Relaxed surfaces of Rh2Ni17O20 (P1)

Miller indices refer to the conventional cell with roughly a = 5.1 Å, b = 5.1 Å, c = 14.2 Å, alpha = 93.5°, beta = 93.5°, gamma = 80.4°. A slab's termination, or an adsorbate's site, needn't be the most stable one. Unless it was free, the lattice is the bulk crystal's, which may come from another functional.

A (11-6) slab (68 Ni, 80 O and 8 Rh atoms, net moment 6 μB), relaxed in r2SCAN+U with the first 78 atoms held:
156
Lattice="6.6281 0 0 0.0996 26.5089 0 0 0 20.9123" pbc="T T F"
O 3.334 9.931 8.023
Ni 3.951 1.33 8.131
O 5.94 1.974 8.148
O 4.532 5.912 8.12
O 0.748 11.238 8.146
Ni 0.074 13.271 8.132
Ni 1.393 15.901 8.141
O 1.999 0.647 8.175
Ni 1.382 2.614 8.166
Ni 5.307 3.987 8.156
O 0.707 4.479 8.183
Rh 2.614 5.279 8.165
O 2.176 7.35 8.168
Ni 4.062 7.968 8.215
O 6.001 8.752 8.204
Rh 1.378 9.263 8.178
Ni 5.315 10.622 8.192
Ni 2.714 11.894 8.176
O 4.689 12.595 8.178
O 2.059 13.917 8.158
Ni 4.036 14.588 8.15
O 6.034 15.252 8.158
O 3.377 16.564 8.157
Ni 5.377 17.227 8.161
O 0.74 17.884 8.163
Ni 2.724 18.556 8.158
O 4.715 19.212 8.166
Ni 0.079 19.878 8.161
O 2.069 20.537 8.169
Ni 4.057 21.201 8.163
O 6.044 21.861 8.169
Ni 1.407 22.528 8.163
O 3.4 23.188 8.182
Ni 5.394 23.853 8.17
O 0.76 24.506 8.169
Ni 2.739 25.178 8.178
O 4.714 25.822 8.186
Ni 6.723 26.489 8.2
O 3.319 3.352 8.302
O 6.662 13.242 10.121
Ni 0.651 4.641 10.229
O 2.64 5.285 10.246
O 1.233 9.223 10.218
O 4.076 14.549 10.244
Ni 3.402 16.582 10.23
Ni 0.736 17.899 10.248
Ni 4.721 19.212 10.239
Ni 1.994 0.655 10.268
O 3.988 1.308 10.266
Ni 5.968 1.98 10.276
O 1.315 2.624 10.284
Ni 3.323 3.291 10.298
O 5.327 3.958 10.273
Ni 4.71 5.925 10.264
Ni 2.007 7.298 10.254
O 4.035 7.79 10.281
Rh 5.942 8.59 10.262
O 5.504 10.661 10.266
Ni 0.762 11.279 10.313
O 2.701 12.063 10.302
Rh 4.706 12.574 10.276
Ni 2.015 13.933 10.29
Ni 6.042 15.205 10.274
O 1.389 15.906 10.276
O 5.387 17.228 10.256
O 2.734 18.563 10.256
O 0.077 19.875 10.255
Ni 2.077 20.538 10.259
O 4.068 21.195 10.261
Ni 6.052 21.867 10.256
O 1.415 22.523 10.264
Ni 3.407 23.189 10.259
O 5.397 23.848 10.267
Ni 0.757 24.512 10.261
O 2.744 25.172 10.267
Ni 4.735 25.839 10.261
O 0.1 26.499 10.28
O 6.647 6.663 10.4
O 6.625 6.644 5.827
O 6.609 0.002 6.141
Ni 1.995 0.716 6.106
O 3.979 1.118 6.122
Rh 5.871 1.983 6.07
O 1.143 2.554 6.102
Ni 0.786 4.614 6.127
Rh 4.717 5.943 6.091
Ni 1.952 7.294 6.148
O 4.061 7.951 6.121
Ni 6.012 8.562 6.132
O 1.366 9.293 6.108
Ni 3.392 9.955 6.055
O 5.355 10.631 6.088
Ni 0.697 11.285 6.092
O 2.701 11.948 6.086
Ni 4.687 12.597 6.092
O 6.676 13.264 6.075
Ni 2.045 13.921 6.102
O 4.037 14.583 6.085
Ni 6.02 15.253 6.1
O 1.387 15.908 6.075
Ni 3.373 16.574 6.099
O 5.363 17.232 6.089
Ni 0.724 17.897 6.105
O 2.717 18.552 6.09
Ni 4.704 19.22 6.11
O 6.697 19.871 6.094
Ni 2.056 20.542 6.111
O 4.046 21.194 6.095
Ni 6.035 21.861 6.113
O 1.398 22.509 6.097
Ni 3.381 23.184 6.122
O 5.395 23.823 6.099
Ni 0.75 24.502 6.118
O 2.697 25.131 6.104
Ni 4.701 25.774 6.127
O 5.541 4.053 6.152
O 2.658 5.457 6.157
O 2 0.64 12.345
Ni 3.989 1.306 12.324
O 5.976 1.965 12.342
Ni 1.343 2.634 12.323
Ni 5.326 3.95 12.33
O 0.692 4.615 12.336
Ni 2.68 5.272 12.322
O 2.039 7.259 12.345
Ni 3.981 7.946 12.294
O 5.948 8.574 12.314
Ni 1.451 9.196 12.295
Ni 5.376 10.61 12.335
O 0.775 11.013 12.329
O 4.572 12.539 12.285
O 2.229 14.002 12.316
Ni 4.172 14.558 12.328
O 6.041 15.429 12.336
O 3.363 16.579 12.308
Ni 5.383 17.295 12.308
O 0.781 17.888 12.34
Ni 2.741 18.577 12.306
O 4.733 19.23 12.327
Ni 0.09 19.91 12.311
O 2.074 20.539 12.332
Ni 4.072 21.216 12.31
O 6.062 21.863 12.333
Ni 1.426 22.536 12.313
O 3.414 23.182 12.335
Ni 5.405 23.857 12.316
O 0.765 24.506 12.337
Ni 2.759 25.175 12.318
O 4.747 25.828 12.341
Ni 0.111 26.496 12.326
O 3.331 3.289 12.364
O 4.651 5.916 12.352
Ni 0.024 6.574 12.377
Rh 2.647 11.866 12.371
Rh 1.378 15.811 12.508
O 3.388 10.003 12.587

A (11-6) slab with H2O added as an adsorbate (2 H, 68 Ni, 81 O and 8 Rh atoms, net moment 6 μB), relaxed in r2SCAN+U with the first 39 atoms held:
159
Lattice="6.6281 0 0 0.0996 26.5089 0 0 0 20.9123" pbc="T T F"
O 6.625 6.644 5.826
O 6.609 0.002 6.14
Ni 1.995 0.716 6.104
O 3.979 1.118 6.12
Rh 5.871 1.983 6.068
O 1.143 2.554 6.101
Ni 0.786 4.614 6.126
Rh 4.717 5.943 6.089
Ni 1.952 7.294 6.147
O 4.061 7.951 6.12
Ni 6.012 8.562 6.13
O 1.366 9.293 6.107
Ni 3.392 9.955 6.054
O 5.355 10.631 6.087
Ni 0.697 11.285 6.091
O 2.701 11.948 6.085
Ni 4.687 12.597 6.091
O 6.676 13.264 6.074
Ni 2.045 13.921 6.101
O 4.037 14.583 6.083
Ni 6.02 15.253 6.099
O 1.387 15.908 6.073
Ni 3.373 16.574 6.098
O 5.363 17.232 6.088
Ni 0.724 17.897 6.104
O 2.717 18.552 6.089
Ni 4.704 19.22 6.108
O 6.697 19.871 6.093
Ni 2.056 20.542 6.11
O 4.046 21.194 6.094
Ni 6.035 21.861 6.112
O 1.398 22.509 6.096
Ni 3.381 23.184 6.12
O 5.395 23.823 6.098
Ni 0.75 24.502 6.117
O 2.697 25.131 6.103
Ni 4.701 25.774 6.125
O 5.541 4.053 6.151
O 2.658 5.457 6.156
O 3.337 9.947 8.04
Ni 3.935 1.321 8.123
O 5.931 1.96 8.102
Ni 1.376 2.616 8.133
O 4.524 5.925 8.061
Ni 0.073 13.271 8.139
Ni 1.396 15.901 8.141
O 1.978 0.633 8.181
Ni 5.326 4 8.157
O 0.732 4.501 8.205
Rh 2.625 5.29 8.167
O 2.169 7.359 8.181
Ni 4.062 7.981 8.201
O 6.018 8.763 8.192
Rh 1.386 9.272 8.18
Ni 5.322 10.627 8.19
O 0.757 11.242 8.159
Ni 2.721 11.902 8.168
O 4.687 12.599 8.173
O 2.07 13.906 8.169
Ni 4.042 14.589 8.153
O 6.032 15.25 8.158
O 3.388 16.563 8.17
Ni 5.377 17.227 8.159
O 0.738 17.888 8.167
Ni 2.726 18.551 8.156
O 4.716 19.21 8.17
Ni 0.078 19.872 8.16
O 2.067 20.53 8.173
Ni 4.056 21.198 8.161
O 6.048 21.848 8.176
Ni 1.407 22.519 8.164
O 3.397 23.172 8.179
Ni 5.386 23.839 8.17
O 0.745 24.495 8.179
Ni 2.735 25.169 8.163
O 4.727 25.811 8.2
Ni 6.715 26.48 8.177
O 3.329 3.36 8.3
O 6.654 13.233 10.134
O 1.233 9.209 10.243
O 1.409 15.919 10.198
Ni 1.985 0.65 10.27
O 3.987 1.305 10.26
Ni 5.959 1.973 10.289
O 1.302 2.615 10.281
Ni 3.317 3.283 10.299
O 5.324 3.954 10.272
Ni 0.66 4.627 10.25
O 2.65 5.279 10.285
Ni 4.695 5.913 10.309
Ni 2 7.276 10.261
O 4.033 7.783 10.284
Rh 5.939 8.578 10.27
O 5.497 10.658 10.302
Ni 0.771 11.269 10.346
Rh 4.694 12.567 10.298
Ni 2.009 13.949 10.302
O 4.09 14.561 10.28
Ni 6.068 15.226 10.284
Ni 3.382 16.581 10.267
O 5.368 17.238 10.261
Ni 0.745 17.886 10.264
O 2.731 18.555 10.257
Ni 4.721 19.225 10.258
O 0.083 19.87 10.271
Ni 2.07 20.543 10.263
O 4.058 21.2 10.263
Ni 6.05 21.865 10.267
O 1.409 22.52 10.263
Ni 3.4 23.19 10.268
O 5.39 23.84 10.268
Ni 0.751 24.511 10.271
O 2.735 25.166 10.266
Ni 4.728 25.834 10.269
O 6.717 26.501 10.265
O 6.628 6.656 10.399
O 2.69 12.077 10.409
O 1.993 0.635 12.346
Ni 3.982 1.298 12.324
O 5.97 1.957 12.348
Ni 1.339 2.624 12.326
Ni 5.322 3.939 12.339
Ni 2.676 5.262 12.348
Ni 3.975 7.94 12.303
O 5.946 8.562 12.32
Ni 1.449 9.188 12.3
Ni 5.371 10.607 12.35
O 4.572 12.544 12.309
O 2.227 14.011 12.316
Ni 4.18 14.563 12.342
O 6.047 15.439 12.337
O 3.363 16.588 12.334
Ni 5.381 17.3 12.313
O 0.782 17.885 12.346
Ni 2.741 18.582 12.313
O 4.732 19.238 12.343
Ni 0.089 19.911 12.321
O 2.071 20.542 12.341
Ni 4.068 21.218 12.317
O 6.058 21.864 12.343
Ni 1.421 22.535 12.317
O 3.407 23.183 12.343
Ni 5.4 23.854 12.32
O 0.758 24.505 12.343
Ni 2.753 25.172 12.32
O 4.74 25.825 12.346
Ni 0.105 26.49 12.322
O 3.327 3.278 12.37
O 0.686 4.603 12.352
O 4.648 5.906 12.383
Ni 6.65 6.567 12.383
O 2.03 7.247 12.356
O 0.768 11.009 12.393
Rh 2.638 11.909 12.45
Rh 1.383 15.82 12.505
O 3.39 9.968 12.693
H 3.002 10.671 14.267
O 2.634 11.565 14.532
H 1.69 11.42 14.694

A (11-6) slab with H2O added as an adsorbate (2 H, 68 Ni, 81 O and 8 Rh atoms, net moment 6 μB), relaxed in r2SCAN+U with the first 39 atoms held:
159
Lattice="6.6281 0 0 0.0996 26.5089 0 0 0 20.9123" pbc="T T F"
O 3.388 10.003 5.826
Rh 1.378 15.811 5.905
O 3.331 3.289 6.05
Ni 0.024 6.574 6.036
Rh 2.647 11.866 6.042
O 2 0.64 6.069
Ni 3.989 1.306 6.09
O 5.976 1.965 6.071
Ni 1.343 2.634 6.09
Ni 5.326 3.95 6.084
O 0.692 4.615 6.077
Ni 2.68 5.272 6.091
O 4.651 5.916 6.061
O 2.039 7.259 6.069
Ni 3.981 7.946 6.12
O 5.948 8.574 6.099
Ni 1.451 9.196 6.118
Ni 5.376 10.61 6.079
O 0.775 11.013 6.084
O 4.572 12.539 6.129
O 2.229 14.002 6.098
Ni 4.172 14.558 6.086
O 6.041 15.429 6.077
O 3.363 16.579 6.106
Ni 5.383 17.295 6.106
O 0.781 17.888 6.073
Ni 2.741 18.577 6.108
O 4.733 19.23 6.086
Ni 0.09 19.91 6.103
O 2.074 20.539 6.081
Ni 4.072 21.216 6.103
O 6.062 21.863 6.081
Ni 1.426 22.536 6.1
O 3.414 23.182 6.079
Ni 5.405 23.857 6.097
O 0.765 24.506 6.077
Ni 2.759 25.175 6.096
O 4.747 25.828 6.072
Ni 0.111 26.496 6.087
O 6.636 6.663 8.023
O 2.701 12.089 8.014
Ni 1.99 0.655 8.149
Ni 5.971 1.978 8.142
O 1.315 2.624 8.139
Ni 3.326 3.286 8.129
Ni 4.703 5.916 8.124
O 5.496 10.661 8.145
Ni 0.766 11.265 8.1
Rh 4.7 12.571 8.14
Ni 2.008 13.96 8.113
O 4.089 14.56 8.148
Ni 6.066 15.229 8.133
Ni 3.401 23.192 8.15
Ni 0.752 24.516 8.147
O 3.99 1.309 8.166
O 5.33 3.963 8.161
Ni 0.665 4.632 8.178
O 2.656 5.283 8.153
Ni 2.008 7.281 8.164
O 4.041 7.782 8.153
Rh 5.943 8.581 8.153
O 1.237 9.208 8.187
O 1.407 15.918 8.227
Ni 3.381 16.582 8.157
O 5.37 17.235 8.159
Ni 0.745 17.887 8.152
O 2.731 18.555 8.163
Ni 4.721 19.224 8.162
O 0.084 19.87 8.151
Ni 2.071 20.544 8.154
O 4.059 21.2 8.157
Ni 6.05 21.867 8.151
O 1.41 22.522 8.154
O 5.391 23.844 8.151
O 2.738 25.169 8.152
Ni 4.731 25.841 8.151
O 6.722 26.502 8.151
O 6.653 13.233 8.295
O 3.341 3.364 10.137
O 1.982 0.633 10.244
O 0.738 4.516 10.225
Ni 4.073 7.979 10.236
O 6.026 8.764 10.238
Rh 1.396 9.276 10.244
Ni 5.331 10.629 10.24
O 2.078 13.902 10.25
O 3.39 16.564 10.248
O 4.716 19.21 10.248
O 2.065 20.53 10.243
O 6.044 21.848 10.239
Ni 1.402 22.52 10.25
O 3.392 23.172 10.24
Ni 5.379 23.84 10.245
O 0.737 24.496 10.239
O 4.719 25.819 10.226
Ni 6.71 26.485 10.246
Ni 3.941 1.327 10.311
O 5.95 1.958 10.312
Ni 1.375 2.621 10.291
Ni 5.333 4 10.289
Rh 2.637 5.295 10.27
O 2.179 7.363 10.252
O 0.773 11.249 10.269
Ni 2.734 11.909 10.287
O 4.695 12.603 10.266
Ni 0.08 13.277 10.287
Ni 4.047 14.594 10.27
O 6.036 15.252 10.262
Ni 1.398 15.905 10.275
Ni 5.379 17.23 10.258
O 0.739 17.889 10.25
Ni 2.725 18.553 10.26
Ni 0.076 19.873 10.255
Ni 4.053 21.198 10.254
Ni 2.729 25.17 10.257
O 4.534 5.924 10.413
O 3.344 9.958 10.384
O 6.577 -0.002 12.294
Ni 1.95 0.706 12.316
O 1.148 2.566 12.316
O 5.548 4.063 12.325
Ni 0.798 4.619 12.3
O 2.652 5.471 12.278
Ni 1.947 7.309 12.279
O 4.062 7.972 12.327
Ni 6.022 8.58 12.303
O 1.381 9.311 12.312
O 5.367 10.642 12.341
Ni 0.706 11.299 12.332
Ni 4.699 12.611 12.343
O 0.059 13.272 12.349
Ni 2.052 13.934 12.317
O 4.043 14.59 12.34
Ni 6.026 15.261 12.318
O 1.393 15.91 12.34
Ni 3.377 16.578 12.312
O 5.367 17.234 12.332
Ni 0.725 17.898 12.309
O 2.717 18.55 12.328
Ni 4.703 19.218 12.306
O 6.694 19.869 12.325
Ni 2.051 20.536 12.303
O 4.041 21.188 12.324
Ni 6.029 21.853 12.3
O 1.387 22.502 12.319
Ni 3.368 23.171 12.299
O 5.381 23.814 12.317
Ni 0.731 24.489 12.297
O 2.677 25.118 12.32
Ni 4.682 25.757 12.294
O 3.937 1.1 12.366
Rh 5.847 1.989 12.36
Rh 4.717 5.969 12.392
Ni 3.401 9.971 12.367
O 2.71 11.959 12.358
O 6.626 6.663 12.631
H 4.5 1.774 14.218
O 5.391 2.135 14.413
H 5.259 3.098 14.425

A (11-6) slab with H2O added as an adsorbate (2 H, 68 Ni, 81 O and 8 Rh atoms, net moment 6 μB), relaxed in r2SCAN+U with the first 39 atoms held:
159
Lattice="6.6281 0 0 0.0996 26.5089 0 0 0 20.9123" pbc="T T F"
O 3.388 10.003 5.826
Rh 1.378 15.811 5.905
O 3.331 3.289 6.05
Ni 0.024 6.574 6.036
Rh 2.647 11.866 6.042
O 2 0.64 6.069
Ni 3.989 1.306 6.09
O 5.976 1.965 6.071
Ni 1.343 2.634 6.09
Ni 5.326 3.95 6.084
O 0.692 4.615 6.077
Ni 2.68 5.272 6.091
O 4.651 5.916 6.061
O 2.039 7.259 6.069
Ni 3.981 7.946 6.12
O 5.948 8.574 6.099
Ni 1.451 9.196 6.118
Ni 5.376 10.61 6.079
O 0.775 11.013 6.084
O 4.572 12.539 6.129
O 2.229 14.002 6.098
Ni 4.172 14.558 6.086
O 6.041 15.429 6.077
O 3.363 16.579 6.106
Ni 5.383 17.295 6.106
O 0.781 17.888 6.073
Ni 2.741 18.577 6.108
O 4.733 19.23 6.086
Ni 0.09 19.91 6.103
O 2.074 20.539 6.081
Ni 4.072 21.216 6.103
O 6.062 21.863 6.081
Ni 1.426 22.536 6.1
O 3.414 23.182 6.079
Ni 5.405 23.857 6.097
O 0.765 24.506 6.077
Ni 2.759 25.175 6.096
O 4.747 25.828 6.072
Ni 0.111 26.496 6.087
O 6.642 6.664 8.022
O 2.702 12.089 8.015
Ni 1.987 0.655 8.149
Ni 5.961 1.979 8.134
O 1.305 2.619 8.143
Ni 3.321 3.289 8.127
O 2.652 5.281 8.15
Ni 4.706 5.919 8.146
O 4.038 7.791 8.146
O 5.496 10.662 8.144
Ni 0.767 11.263 8.1
Rh 4.701 12.571 8.14
Ni 2.009 13.959 8.115
O 4.089 14.562 8.147
Ni 6.068 15.228 8.135
Ni 0.753 24.516 8.147
Ni 4.731 25.84 8.149
O 6.62 -0.003 8.155
O 3.989 1.309 8.162
O 5.329 3.951 8.16
Ni 0.66 4.632 8.179
Ni 2.01 7.281 8.162
Rh 5.944 8.58 8.153
O 1.238 9.209 8.187
O 1.408 15.918 8.227
Ni 3.383 16.581 8.158
O 5.372 17.235 8.158
Ni 0.746 17.886 8.153
O 2.732 18.555 8.163
Ni 4.722 19.224 8.162
O 0.085 19.869 8.151
Ni 2.072 20.544 8.154
O 4.06 21.2 8.157
Ni 6.052 21.867 8.151
O 1.411 22.522 8.155
Ni 3.402 23.192 8.15
O 5.393 23.843 8.15
O 2.738 25.17 8.152
O 6.655 13.234 8.294
O 3.326 3.361 10.132
O 1.974 0.634 10.247
O 0.725 4.499 10.23
Ni 4.076 7.967 10.229
O 6.032 8.762 10.238
Rh 1.398 9.275 10.243
Ni 5.332 10.625 10.238
O 2.08 13.902 10.249
O 3.393 16.564 10.248
O 4.718 19.209 10.248
O 2.068 20.53 10.243
O 6.048 21.848 10.239
O 3.396 23.172 10.24
Ni 5.385 23.838 10.245
O 0.743 24.498 10.239
O 4.727 25.813 10.222
Ni 3.934 1.325 10.305
O 5.927 1.963 10.348
Ni 1.374 2.617 10.296
Ni 5.32 4.015 10.29
Rh 2.627 5.296 10.26
O 2.174 7.364 10.254
O 0.774 11.251 10.268
Ni 2.736 11.906 10.288
O 4.697 12.603 10.265
Ni 0.082 13.275 10.287
Ni 4.049 14.592 10.27
O 6.037 15.252 10.262
Ni 1.4 15.904 10.276
Ni 5.381 17.229 10.258
O 0.741 17.888 10.25
Ni 2.728 18.553 10.26
Ni 0.079 19.873 10.255
Ni 4.056 21.197 10.255
Ni 1.407 22.519 10.25
Ni 2.734 25.169 10.257
Ni 6.713 26.484 10.253
O 4.54 5.932 10.365
O 3.348 9.958 10.385
Ni 1.987 0.705 12.326
O 3.968 1.103 12.313
O 1.147 2.555 12.343
O 5.549 4.056 12.319
Ni 0.799 4.612 12.285
O 2.664 5.468 12.262
Ni 1.973 7.316 12.287
O 4.065 7.964 12.318
Ni 6.02 8.576 12.294
O 1.382 9.311 12.312
O 5.37 10.637 12.339
Ni 0.709 11.296 12.331
Ni 4.701 12.607 12.342
O 0.061 13.27 12.349
Ni 2.054 13.931 12.317
O 4.045 14.589 12.339
Ni 6.028 15.258 12.319
O 1.396 15.909 12.34
Ni 3.38 16.577 12.313
O 5.37 17.234 12.332
Ni 0.728 17.897 12.309
O 2.72 18.55 12.328
Ni 4.706 19.217 12.306
O 6.698 19.869 12.325
Ni 2.056 20.536 12.303
O 4.046 21.188 12.324
Ni 6.034 21.853 12.3
O 1.395 22.502 12.319
Ni 3.377 23.172 12.299
O 5.389 23.814 12.319
Ni 0.742 24.488 12.297
O 2.69 25.121 12.319
Ni 4.695 25.762 12.293
O 6.701 26.503 12.309
Rh 5.867 1.977 12.377
Rh 4.687 5.942 12.404
Ni 3.403 9.966 12.366
O 2.713 11.958 12.358
O 0.038 6.663 12.683
H 5.919 6.274 14.24
O 5.01 5.938 14.493
H 5.128 4.993 14.667

A (11-6) slab with H2O added as an adsorbate (2 H, 68 Ni, 81 O and 8 Rh atoms, net moment 8 μB), relaxed in r2SCAN+U with the first 39 atoms held:
159
Lattice="6.6281 0 0 0.0996 26.5089 0 0 0 20.9123" pbc="T T F"
O 6.625 6.644 5.826
O 6.609 0.002 6.14
Ni 1.995 0.716 6.104
O 3.979 1.118 6.12
Rh 5.871 1.983 6.068
O 1.143 2.554 6.101
Ni 0.786 4.614 6.126
Rh 4.717 5.943 6.089
Ni 1.952 7.294 6.147
O 4.061 7.951 6.12
Ni 6.012 8.562 6.13
O 1.366 9.293 6.107
Ni 3.392 9.955 6.054
O 5.355 10.631 6.087
Ni 0.697 11.285 6.091
O 2.701 11.948 6.085
Ni 4.687 12.597 6.091
O 6.676 13.264 6.074
Ni 2.045 13.921 6.101
O 4.037 14.583 6.083
Ni 6.02 15.253 6.099
O 1.387 15.908 6.073
Ni 3.373 16.574 6.098
O 5.363 17.232 6.088
Ni 0.724 17.897 6.104
O 2.717 18.552 6.089
Ni 4.704 19.22 6.108
O 6.697 19.871 6.093
Ni 2.056 20.542 6.11
O 4.046 21.194 6.094
Ni 6.035 21.861 6.112
O 1.398 22.509 6.096
Ni 3.381 23.184 6.12
O 5.395 23.823 6.098
Ni 0.75 24.502 6.117
O 2.697 25.131 6.103
Ni 4.701 25.774 6.125
O 5.541 4.053 6.151
O 2.658 5.457 6.156
O 3.337 9.955 8.04
Ni 3.935 1.323 8.123
O 5.931 1.958 8.107
Ni 1.375 2.615 8.133
O 4.522 5.924 8.06
Ni 0.074 13.268 8.145
Ni 1.397 15.898 8.14
O 1.977 0.632 8.181
Ni 5.325 3.999 8.156
O 0.73 4.498 8.206
Rh 2.623 5.288 8.168
O 2.168 7.361 8.18
Ni 4.062 7.975 8.201
O 6.02 8.76 8.189
Rh 1.387 9.269 8.181
Ni 5.324 10.621 8.19
O 0.766 11.249 8.161
Ni 2.726 11.9 8.15
O 4.687 12.601 8.169
O 2.066 13.913 8.191
Ni 4.043 14.587 8.157
O 6.046 15.253 8.169
O 3.373 16.556 8.172
Ni 5.375 17.228 8.157
O 0.743 17.874 8.166
Ni 2.726 18.555 8.155
O 4.717 19.208 8.165
Ni 0.076 19.876 8.157
O 2.065 20.529 8.17
Ni 4.054 21.201 8.16
O 6.046 21.849 8.173
Ni 1.405 22.522 8.164
O 3.396 23.172 8.177
Ni 5.385 23.841 8.17
O 0.744 24.495 8.178
Ni 2.734 25.17 8.163
O 4.726 25.811 8.199
Ni 6.714 26.481 8.177
O 3.328 3.358 8.3
O 6.652 13.235 10.144
O 1.234 9.199 10.24
O 5.374 17.237 10.241
O 2.73 18.56 10.248
Ni 1.984 0.649 10.271
O 3.984 1.302 10.26
Ni 5.957 1.971 10.288
O 1.302 2.612 10.282
Ni 3.315 3.28 10.299
O 5.323 3.948 10.272
Ni 0.659 4.621 10.251
O 2.648 5.272 10.286
Ni 4.695 5.904 10.309
Ni 2 7.267 10.263
O 4.035 7.773 10.278
Rh 5.94 8.567 10.27
O 5.495 10.65 10.29
Ni 0.765 11.251 10.345
Rh 4.697 12.556 10.3
Ni 2.014 13.938 10.347
O 4.075 14.551 10.266
Ni 6.049 15.224 10.304
O 1.411 15.936 10.344
Ni 3.403 16.589 10.262
Ni 0.733 17.914 10.255
Ni 4.716 19.232 10.254
O 0.076 19.882 10.256
Ni 2.068 20.55 10.261
O 4.054 21.204 10.257
Ni 6.046 21.872 10.264
O 1.406 22.523 10.261
Ni 3.397 23.193 10.267
O 5.387 23.842 10.266
Ni 0.748 24.513 10.27
O 2.733 25.165 10.266
Ni 4.726 25.835 10.269
O 6.715 26.499 10.265
O 6.629 6.648 10.398
O 2.697 12.071 10.445
O 1.991 0.632 12.346
Ni 3.98 1.297 12.325
O 5.968 1.952 12.348
Ni 1.337 2.621 12.327
Ni 5.32 3.934 12.34
Ni 3.971 7.935 12.297
O 5.946 8.545 12.316
Ni 1.45 9.169 12.318
O 4.583 12.498 12.312
Ni 4.185 14.548 12.343
O 3.374 16.587 12.304
Ni 5.37 17.309 12.305
O 0.755 17.907 12.313
Ni 2.734 18.578 12.305
O 4.723 19.249 12.331
Ni 0.081 19.919 12.312
O 2.065 20.544 12.335
Ni 4.061 21.221 12.314
O 6.054 21.869 12.339
Ni 1.417 22.538 12.316
O 3.403 23.184 12.342
Ni 5.396 23.856 12.32
O 0.756 24.505 12.342
Ni 2.75 25.172 12.32
O 4.738 25.823 12.346
Ni 0.103 26.49 12.322
O 3.326 3.272 12.371
O 0.684 4.595 12.352
Ni 2.675 5.256 12.351
O 4.648 5.898 12.382
Ni 6.648 6.557 12.384
O 2.03 7.232 12.356
Ni 5.371 10.576 12.356
O 0.773 10.986 12.364
Rh 2.655 11.823 12.415
O 2.284 14 12.394
O 5.999 15.443 12.373
Rh 1.388 15.864 12.404
O 3.394 9.953 12.641
H 1.618 14.533 14.295
H 0.257 15.237 14.397
O 1.214 15.412 14.45
